Relaxed structures: P63/mmc YCuO2(11-20) on Pm-3m BaZrO3(100)

1 cell of YCuO2(11-20) on 4 of BaZrO3(100), with [1-100] along [011]; the film is strained by +4.6% and −2.7% in the plane and −1.1% along its normal. The learned potential PET-MAD placed the film on the substrate, for up to three pairs of terminations. DFT then relaxed up to 6 Å on each side of the interface, with the rest of the substrate held and the rest of the film rigid, and the same atoms of each slab alone.

The interface (20 Ba, 22 Cu, 104 O, 22 Y and 20 Zr atoms), relaxed in r2SCAN+rVV10:
188
Lattice="4.1947 4.1947 0 -8.3894 8.3894 0 0 0 51.2" pbc="T T F"
O 2.089 2.092 6.593
O -2.106 6.287 6.593
O 2.089 6.287 6.593
O -2.106 10.481 6.593
Ba -4.188 4.197 6.744
Ba 0.007 4.197 6.744
Ba -8.383 8.392 6.744
Ba -4.188 8.392 6.744
Zr -2.097 2.097 8.635
Zr 2.098 2.097 8.635
Zr -6.291 6.291 8.635
Zr -2.097 6.291 8.635
O -0.001 2.091 8.661
O -2.1 4.192 8.661
O 2.095 4.192 8.661
O -4.196 6.285 8.661
O -0.001 6.285 8.661
O -6.294 8.387 8.661
O -2.099 8.387 8.661
O -4.196 10.48 8.661
Ba 0 -0.001 10.808
O 2.097 2.096 10.786
Ba -4.195 4.194 10.808
Ba 0 4.194 10.808
O -2.098 6.291 10.786
O 2.097 6.29 10.786
Ba -4.194 8.389 10.808
O -2.098 10.485 10.786
Zr -2.097 2.097 12.875
O 0 2.097 12.875
Zr 2.097 2.097 12.875
O -2.097 4.195 12.875
O 2.097 4.195 12.875
Zr -6.292 6.292 12.875
O -4.195 6.292 12.875
Zr -2.097 6.292 12.875
O 0 6.292 12.875
O -6.292 8.389 12.875
O -2.097 8.389 12.875
O -4.195 10.487 12.875
Ba 0 0 14.972
O -2.097 2.097 14.972
O 2.097 2.097 14.972
Ba -4.195 4.195 14.972
Ba 0 4.195 14.972
O -6.292 6.292 14.972
O -2.097 6.292 14.972
Ba -4.195 8.389 14.972
Zr -2.097 2.097 17.07
O 0 2.097 17.07
Zr 2.097 2.097 17.07
O -2.097 4.195 17.07
O 2.097 4.195 17.07
Zr -6.292 6.292 17.07
O -4.195 6.292 17.07
Zr -2.097 6.292 17.07
O 0 6.292 17.07
O -6.292 8.389 17.07
O -2.097 8.389 17.07
O -4.195 10.487 17.07
Ba 0 0 19.167
O -2.097 2.097 19.167
O 2.097 2.097 19.167
Ba -4.195 4.195 19.167
Ba 0 4.195 19.167
O -6.292 6.292 19.167
O -2.097 6.292 19.167
Ba -4.195 8.389 19.167
O -0.011 2.114 21.195
Zr 2.081 2.081 21.22
Zr -2.081 6.308 21.22
O 0.011 6.274 21.194
O -6.276 8.378 21.194
O -2.112 8.4 21.195
Zr -2.098 2.097 21.303
O -2.114 4.214 21.296
O 2.114 4.175 21.298
Zr -6.292 6.292 21.303
O -4.175 6.277 21.297
O -4.214 10.502 21.296
Ba -4.169 4.22 23.302
Ba -0.001 4.194 23.333
Ba 4.17 4.169 23.301
O -1.874 6.513 23.345
Ba -4.195 8.39 23.332
O -6.514 10.263 23.345
O -2.097 2.099 23.401
O -2.098 10.486 23.401
O -2.123 4.217 25.008
O 2.125 4.173 25.001
O -4.172 6.267 25.002
O -4.217 10.512 25.005
Zr 2.155 2.155 25.28
Zr -2.156 6.234 25.28
Zr -6.292 6.291 25.579
Zr 2.097 6.29 25.579
O 0.025 2.38 25.744
O -0.024 6.008 25.744
O -6.009 8.413 25.744
O -2.38 8.364 25.743
Y -0.004 4.194 27.273
Y -4.195 8.389 27.271
O 2.207 4.857 27.446
O -4.86 6.18 27.447
O -3.525 10.595 27.449
O -2.208 3.522 27.45
Cu -3.534 4.851 27.53
Cu -4.854 11.921 27.529
O 0.128 2.738 29.056
O -0.124 5.645 29.058
Y 2.102 6.285 29.122
Cu -1.446 6.938 29.059
O -2.739 8.259 29.054
O -5.648 8.511 29.056
Cu -6.94 9.834 29.059
Y -2.094 10.481 29.121
Y 0.002 4.19 30.822
Cu -3.483 4.898 30.842
Y -4.193 8.384 30.82
Cu -4.9 11.868 30.843
O -2.184 3.584 30.858
O 2.19 4.793 30.858
O -4.798 6.196 30.858
O -3.585 10.571 30.859
O 0.092 2.701 32.576
O -0.085 5.68 32.576
Y 2.101 6.287 32.576
Cu -1.399 6.981 32.575
O -2.716 8.28 32.577
O -5.669 8.484 32.577
Cu -6.984 9.786 32.575
Y -2.093 10.479 32.576
O -2.182 3.582 34.316
Y 0.004 4.189 34.315
O 2.189 4.799 34.316
Cu -3.497 4.884 34.315
O -4.813 6.183 34.316
Y -4.191 8.381 34.316
O -3.572 10.581 34.317
Cu -4.886 11.884 34.315
O 0.092 2.701 36.055
O -0.085 5.68 36.055
Y 2.101 6.287 36.055
Cu -1.399 6.981 36.054
O -2.716 8.28 36.056
O -5.669 8.484 36.056
Cu -6.984 9.786 36.055
Y -2.093 10.479 36.055
O -2.182 3.582 37.795
Y 0.004 4.189 37.794
O 2.189 4.799 37.795
Cu -3.497 4.884 37.794
O -4.813 6.183 37.795
Y -4.191 8.381 37.795
O -3.572 10.581 37.796
Cu -4.886 11.884 37.794
O 0.092 2.701 39.534
O -0.085 5.68 39.534
Y 2.101 6.287 39.534
Cu -1.399 6.981 39.533
O -2.716 8.28 39.535
O -5.669 8.484 39.535
Cu -6.984 9.786 39.534
Y -2.093 10.479 39.534
Y 0.003 4.19 41.236
Y -4.192 8.383 41.239
O -2.18 3.571 41.263
O 2.185 4.81 41.264
Cu -3.481 4.901 41.294
O -4.814 6.2 41.265
O -3.572 10.566 41.263
Cu -4.899 11.872 41.295
O 0.115 2.725 43.025
O -0.11 5.655 43.027
Cu -1.464 6.918 42.974
O -2.727 8.269 43.029
O -5.66 8.496 43.03
Cu -6.922 9.85 42.973
Y 2.1 6.285 43.087
Y -2.094 10.48 43.088
Cu -3.372 5.01 44.453
Cu -5.006 11.767 44.451
O -2.103 3.717 44.589
Y 0.003 4.188 44.61
O 2.108 4.662 44.594
O -4.665 6.277 44.595
Y -4.192 8.382 44.612
O -3.724 10.489 44.588

The strained slab of P63/mmc YCuO2(11-20) alone (22 Cu, 44 O and 22 Y atoms), relaxed in r2SCAN+rVV10:
88
Lattice="4.1947 4.1947 0 -8.3894 8.3894 0 0 0 30.24" pbc="T T F"
O -2.097 3.716 6.593
Y 0.004 4.187 6.572
O 2.108 4.652 6.593
O -4.655 6.278 6.591
Y -4.193 8.382 6.57
O -3.72 10.483 6.593
Cu -3.356 5.017 6.69
Cu -5.018 11.746 6.691
Y 2.104 6.281 8.091
O -2.722 8.266 8.149
O -5.662 8.491 8.15
Y -2.089 10.474 8.089
O 0.118 2.717 8.153
O -0.107 5.655 8.153
Cu -1.471 6.904 8.188
Cu -6.915 9.851 8.189
O -2.178 3.57 9.911
Y 0.005 4.187 9.938
O 2.19 4.801 9.912
Cu -3.475 4.899 9.879
O -4.806 6.195 9.912
Y -4.191 8.381 9.935
O -3.571 10.564 9.911
Cu -4.9 11.863 9.878
O 0.094 2.698 11.641
O -0.083 5.676 11.641
Y 2.103 6.283 11.641
Cu -1.397 6.978 11.64
O -2.714 8.277 11.641
O -5.667 8.48 11.642
Cu -6.982 9.783 11.64
Y -2.092 10.475 11.641
O -2.18 3.579 13.38
Y 0.006 4.186 13.38
O 2.191 4.795 13.38
Cu -3.495 4.88 13.379
O -4.811 6.179 13.381
Y -4.189 8.378 13.38
O -3.57 10.578 13.381
Cu -4.885 11.88 13.38
O 0.094 2.698 15.12
O -0.083 5.676 15.12
Y 2.103 6.283 15.12
Cu -1.397 6.978 15.119
O -2.714 8.277 15.12
O -5.667 8.48 15.121
Cu -6.982 9.783 15.119
Y -2.092 10.475 15.12
O -2.18 3.579 16.859
Y 0.006 4.186 16.859
O 2.191 4.795 16.859
Cu -3.495 4.88 16.858
O -4.811 6.179 16.86
Y -4.189 8.378 16.859
O -3.57 10.578 16.86
Cu -4.885 11.88 16.859
O 0.094 2.698 18.599
O -0.083 5.676 18.599
Y 2.103 6.283 18.599
Cu -1.397 6.978 18.598
O -2.714 8.277 18.599
O -5.667 8.48 18.6
Cu -6.982 9.783 18.598
Y -2.092 10.475 18.599
O -2.178 3.567 20.327
Y 0.005 4.186 20.301
O 2.187 4.806 20.328
O -4.812 6.197 20.33
Y -4.19 8.38 20.304
O -3.57 10.563 20.328
Cu -3.479 4.898 20.359
Cu -4.897 11.869 20.36
Cu -1.462 6.914 22.038
Cu -6.92 9.847 22.038
O 0.117 2.721 22.09
O -0.109 5.652 22.091
O -2.725 8.266 22.093
O -5.658 8.493 22.095
Y 2.102 6.282 22.151
Y -2.092 10.476 22.153
Cu -3.37 5.007 23.518
Cu -5.004 11.763 23.516
O -2.101 3.714 23.653
Y 0.005 4.185 23.675
O 2.11 4.659 23.659
O -4.663 6.273 23.659
Y -4.19 8.379 23.677
O -3.722 10.486 23.652

The interface (20 Ba, 22 Cu, 104 O, 22 Y and 20 Zr atoms), relaxed in r2SCAN+rVV10:
188
Lattice="4.1947 4.1947 0 -8.3894 8.3894 0 0 0 51.84" pbc="T T F"
O 0.002 2.095 6.811
O -2.094 4.192 6.812
O 2.101 4.192 6.812
O -4.192 6.289 6.811
Zr -2.099 6.288 6.838
O 0.002 6.289 6.811
Zr 2.095 6.288 6.838
O -6.289 8.387 6.812
O -2.094 8.387 6.812
Zr -6.294 10.483 6.838
O -4.192 10.484 6.811
Zr -2.099 10.483 6.838
Ba -0.002 4.192 8.746
Ba 4.193 4.192 8.746
Ba -4.197 8.387 8.746
Ba -0.002 8.387 8.746
O -2.095 2.096 8.821
O -6.29 6.29 8.821
O -2.095 6.29 8.821
O -6.29 10.485 8.821
O 0.001 2.095 10.932
Zr 2.095 2.096 10.941
O -2.094 4.194 10.933
O 2.1 4.194 10.933
O -4.193 6.289 10.932
Zr -2.1 6.291 10.941
O 0.001 6.289 10.932
Zr 2.095 6.291 10.941
O -6.289 8.388 10.933
O -2.094 8.388 10.933
O -4.193 10.484 10.932
Zr -2.1 10.486 10.941
Ba 0 0 13.016
O -2.097 2.097 13.016
O 2.097 2.097 13.016
Ba -4.195 4.195 13.016
Ba 0 4.195 13.016
O -6.292 6.292 13.016
O -2.097 6.292 13.016
Ba -4.195 8.389 13.016
Zr -2.097 2.097 15.114
O 0 2.097 15.114
Zr 2.097 2.097 15.114
O -2.097 4.195 15.114
O 2.097 4.195 15.114
Zr -6.292 6.292 15.114
O -4.195 6.292 15.114
Zr -2.097 6.292 15.114
O 0 6.292 15.114
O -6.292 8.389 15.114
O -2.097 8.389 15.114
O -4.195 10.487 15.114
Ba 0 0 17.211
O -2.097 2.097 17.211
O 2.097 2.097 17.211
Ba -4.195 4.195 17.211
Ba 0 4.195 17.211
O -6.292 6.292 17.211
O -2.097 6.292 17.211
Ba -4.195 8.389 17.211
Zr -2.097 2.097 19.308
O 0 2.097 19.308
Zr 2.097 2.097 19.308
O -2.097 4.195 19.308
O 2.097 4.195 19.308
Zr -6.292 6.292 19.308
O -4.195 6.292 19.308
Zr -2.097 6.292 19.308
O 0 6.292 19.308
O -6.292 8.389 19.308
O -2.097 8.389 19.308
O -4.195 10.487 19.308
Ba 0.003 0.002 21.375
O -2.092 2.096 21.408
O 2.098 2.101 21.394
Ba 0 4.194 21.392
O -6.288 6.288 21.409
O -2.103 6.289 21.394
Ba -4.194 8.388 21.391
Ba -0.002 8.387 21.376
O 0.025 6.307 23.444
Zr -2.097 2.097 23.495
O -0.022 2.081 23.462
O -6.267 8.364 23.451
O -2.121 8.411 23.462
O -4.188 10.532 23.549
Zr -2.097 10.485 23.497
O -2.105 4.188 23.553
O 2.109 4.199 23.557
O -4.199 6.243 23.561
Zr -2.088 6.298 23.554
Zr -6.298 10.477 23.553
Ba -8.375 8.401 25.404
Ba -0.012 8.37 25.407
O -1.905 6.458 25.535
O -6.454 10.301 25.535
Ba 0.004 4.195 25.571
Ba -4.2 8.386 25.57
O -6.3 6.301 25.67
O 2.087 6.293 25.669
Y -2.087 2.087 27.877
O 1.586 4.127 27.885
O -1.506 4.227 27.899
O -4.133 6.798 27.884
O -4.233 9.888 27.9
Y -2.094 10.472 27.877
Cu -2.753 5.581 27.974
Cu -5.585 11.136 27.971
O -0.58 1.954 29.501
Y 0.044 4.153 29.489
O 0.631 6.367 29.524
Cu -0.658 7.672 29.529
O -6.372 7.752 29.526
Y -4.158 8.338 29.49
Cu -7.677 9.041 29.528
O -1.959 8.965 29.503
Cu -2.762 5.543 31.247
Cu -5.55 11.146 31.246
O 1.525 4.066 31.275
O -1.444 4.237 31.276
Y 2.135 6.25 31.282
O -4.072 6.857 31.276
O -4.243 9.829 31.275
Y -2.062 10.444 31.284
O -0.583 1.949 33.002
Y 0.039 4.148 33.001
O 0.658 6.348 33.002
O -6.341 7.739 33.001
Cu -0.656 7.65 33.001
Y -4.155 8.345 33.001
Cu -7.656 9.04 33
O -1.97 8.955 33.001
O 1.514 4.047 34.741
O -1.439 4.25 34.742
Cu -2.754 5.553 34.74
Y 2.137 6.245 34.741
O -4.067 6.858 34.741
O -4.244 9.836 34.741
Y -2.058 10.443 34.74
Cu -5.559 11.137 34.74
O -0.583 1.949 36.481
Y 0.039 4.148 36.48
O 0.658 6.348 36.481
O -6.341 7.739 36.48
Cu -0.656 7.65 36.48
Y -4.155 8.345 36.48
Cu -7.656 9.04 36.479
O -1.97 8.955 36.48
O 1.514 4.047 38.22
O -1.439 4.25 38.221
Cu -2.754 5.553 38.219
Y 2.137 6.245 38.22
O -4.067 6.858 38.22
O -4.244 9.836 38.22
Y -2.058 10.443 38.219
Cu -5.559 11.137 38.219
O -0.583 1.949 39.96
Y 0.039 4.148 39.959
O 0.658 6.348 39.96
O -6.341 7.739 39.959
Cu -0.656 7.65 39.959
Y -4.155 8.345 39.959
Cu -7.656 9.04 39.958
O -1.97 8.955 39.959
O 1.514 4.064 41.69
O -1.439 4.236 41.688
Cu -2.766 5.541 41.72
Y 2.135 6.247 41.664
O -4.072 6.869 41.689
O -4.242 9.824 41.688
Y -2.059 10.443 41.661
Cu -5.543 11.155 41.719
Cu -0.595 7.714 43.398
Cu -7.721 8.976 43.399
O -1.947 8.978 43.45
O -0.595 1.939 43.454
Y 0.039 4.149 43.514
O 0.667 6.361 43.455
O -6.367 7.714 43.452
Y -4.157 8.344 43.512
Cu -2.873 5.436 44.876
Cu -5.434 11.263 44.878
O 1.662 4.141 45.02
O -1.591 4.158 45.013
Y 2.136 6.246 45.037
O -4.149 6.721 45.019
O -4.165 9.97 45.014
Y -2.059 10.441 45.035
